Relaxed structures: CaAu3Al7

One point defect at a time was put into CaAu3Al7: Al vacancy (9-fold site); Ca vacancy. The perfect cell has 44 atoms. Its lattice was held, and the atoms relaxed.

CaAu3Al7 (R-3c), relaxed in r2SCAN:
{"group": "R-3c", "cell": {"a": 8.051, "c": 21.233}, "sites": [["Al", "6a", 0, 0, 0.25], ["Al", "36f", 0.0099, 0.2051, 0.1377], ["Au", "18e", 0, 0.3253, 0.25], ["Ca", "6b", 0, 0, 0]]}

CaAu3Al7 (R-3c), relaxed in PBEsol:
{"group": "R-3c", "cell": {"a": 8.01, "c": 21.231}, "sites": [["Al", "6a", 0, 0, 0.25], ["Al", "36f", 0.0105, 0.2079, 0.1373], ["Au", "18e", 0, 0.3246, 0.25], ["Ca", "6b", 0, 0, 0]]}

A neutral Al vacancy (9-fold site) in CaAu3Al7 (R-3c), 44-atom cell, relaxed in r2SCAN:
{"group": "R32", "cell": {"a": 8.051, "c": 42.466}, "sites": [["Al", "3a", 0, 0, 0], ["Al", "6c", 0, 0, 0.2498], ["Al", "18f", 0.0008, 0.2041, 0.8062], ["Al", "18f", 0.0095, 0.204, 0.3063], ["Al", "18f", 0.0117, 0.8044, 0.0563], ["Al", "18f", 0.0142, 0.8104, 0.5547], ["Au", "9d", 0, 0.6744, 0], ["Au", "9e", 0, 0.6649, 0.5], ["Au", "18f", 0.0001, 0.3248, 0.2503], ["Ca", "6c", 0, 0, 0.125], ["Ca", "6c", 0, 0, 0.375]]}

A neutral Al vacancy (9-fold site) in CaAu3Al7 (R-3c), 44-atom cell, relaxed in PBEsol:
{"group": "R32", "cell": {"a": 8.01, "c": 42.462}, "sites": [["Al", "3a", 0, 0, 0], ["Al", "6c", 0, 0, 0.2497], ["Al", "18f", 0.004, 0.2078, 0.8064], ["Al", "18f", 0.0103, 0.2071, 0.3064], ["Al", "18f", 0.0118, 0.802, 0.0565], ["Al", "18f", 0.0137, 0.807, 0.5551], ["Au", "9d", 0, 0.6753, 0], ["Au", "9e", 0, 0.6699, 0.5], ["Au", "18f", 0.0004, 0.3243, 0.2502], ["Ca", "6c", 0, 0, 0.125], ["Ca", "6c", 0, 0, 0.375]]}

A neutral Ca vacancy in CaAu3Al7 (R-3c), 44-atom cell, relaxed in r2SCAN:
{"group": "R-3", "cell": {"a": 8.051, "c": 42.466}, "sites": [["Al", "6c", 0, 0, 0.1252], ["Al", "6c", 0, 0, 0.3752], ["Al", "18f", 0.0068, 0.8035, 0.9317], ["Al", "18f", 0.0094, 0.8058, 0.4317], ["Al", "18f", 0.0097, 0.2047, 0.6811], ["Al", "18f", 0.0138, 0.2103, 0.1806], ["Au", "18f", 0.001, 0.6745, 0.3752], ["Au", "18f", 0.004, 0.6768, 0.8755], ["Ca", "3a", 0, 0, 0], ["Ca", "6c", 0, 0, 0.2499]]}

A neutral Ca vacancy in CaAu3Al7 (R-3c), 44-atom cell, relaxed in PBEsol:
{"group": "R-3", "cell": {"a": 8.01, "c": 42.462}, "sites": [["Al", "6c", 0, 0, 0.1251], ["Al", "6c", 0, 0, 0.3752], ["Al", "18f", 0.0078, 0.8012, 0.9319], ["Al", "18f", 0.0097, 0.8034, 0.4318], ["Al", "18f", 0.0104, 0.2074, 0.6812], ["Al", "18f", 0.0151, 0.2143, 0.1808], ["Au", "18f", 0.0011, 0.6755, 0.3751], ["Au", "18f", 0.0049, 0.6781, 0.8756], ["Ca", "3a", 0, 0, 0], ["Ca", "6c", 0, 0, 0.2499]]}
